Relaxed crystal structures

U2PS (C2/c), relaxed in r2SCAN:
{"group": "C2/c", "cell": {"a": 8.194, "b": 7.765, "c": 6.734, "beta": 123.03}, "sites": [["U", "8f", 0.2492, 0.1252, 0.2492], ["P", "4e", 0, 0.8747, 0.25], ["S", "4e", 0, 0.3756, 0.25]]}

UPS (P4/nmm), relaxed in r2SCAN:
{"group": "P4/nmm", "origin": 2, "cell": {"a": 3.805, "c": 8.289}, "sites": [["U", "2c", 0.25, 0.25, 0.2703], ["P", "2a", 0.75, 0.25, 0], ["S", "2c", 0.25, 0.25, 0.6301]]}

U3AsP3 (R3c), relaxed in r2SCAN:
{"group": "R3c", "cell": {"a": 11.699, "c": 7.457}, "sites": [["U", "18b", 0.831, 0.045, 0.4167], ["P", "18b", 0.885, 0.2707, 0.6166], ["As", "6a", 0, 0, 0.1619]]}

U3P3S (R3c), relaxed in r2SCAN:
{"group": "R3c", "cell": {"a": 11.89, "c": 7.136}, "sites": [["U", "18b", 0.8308, 0.04, 0.4167], ["P", "18b", 0.8879, 0.2736, 0.6146], ["S", "6a", 0, 0, 0.154]]}

URuP (Pnma), relaxed in r2SCAN:
{"group": "Pnma", "cell": {"a": 7.035, "b": 4.109, "c": 7.118}, "sites": [["U", "4c", -0.0063, 0.25, 0.6781], ["Ru", "4c", 0.1372, 0.25, 0.0677], ["P", "4c", 0.7868, 0.25, 0.1102]]}

U2AsP (C2/c), relaxed in r2SCAN:
{"group": "C2/c", "cell": {"a": 8.42, "b": 8.026, "c": 6.948, "beta": 123.54}, "sites": [["U", "8f", 0.2464, 0.125, 0.2417], ["As", "4e", 0, 0.3749, 0.25], ["P", "4e", 0, 0.8748, 0.25]]}

U3AsP3 (Cc), relaxed in r2SCAN:
{"group": "Cc", "cell": {"a": 8.304, "b": 11.946, "c": 7.254, "beta": 125.08}, "sites": [["U", "4a", 0.75, 0.1298, 0.25], ["U", "4a", 0.9393, 0.8146, 0.3793], ["U", "4a", 0.3008, 0.0644, 0.6241], ["P", "4a", -0.0038, 0.0006, 0.159], ["P", "4a", 0.8261, 0.3303, 0.5043], ["P", "4a", 0.5914, 0.7517, 0.3395], ["As", "4a", 0.5747, 0.9212, 0.0012]]}

UAsP (P4/nmm), relaxed in r2SCAN:
{"group": "P4/nmm", "origin": 2, "cell": {"a": 3.915, "c": 8.004}, "sites": [["U", "2c", 0.25, 0.25, 0.2677], ["P", "2a", 0.75, 0.25, 0], ["As", "2c", 0.25, 0.25, 0.639]]}

UAsP (P4/nmm), relaxed in r2SCAN:
{"group": "P4/nmm", "origin": 2, "cell": {"a": 3.899, "c": 8.147}, "sites": [["U", "2c", 0.25, 0.25, 0.293], ["As", "2a", 0.75, 0.25, 0], ["P", "2c", 0.25, 0.25, 0.6381]]}
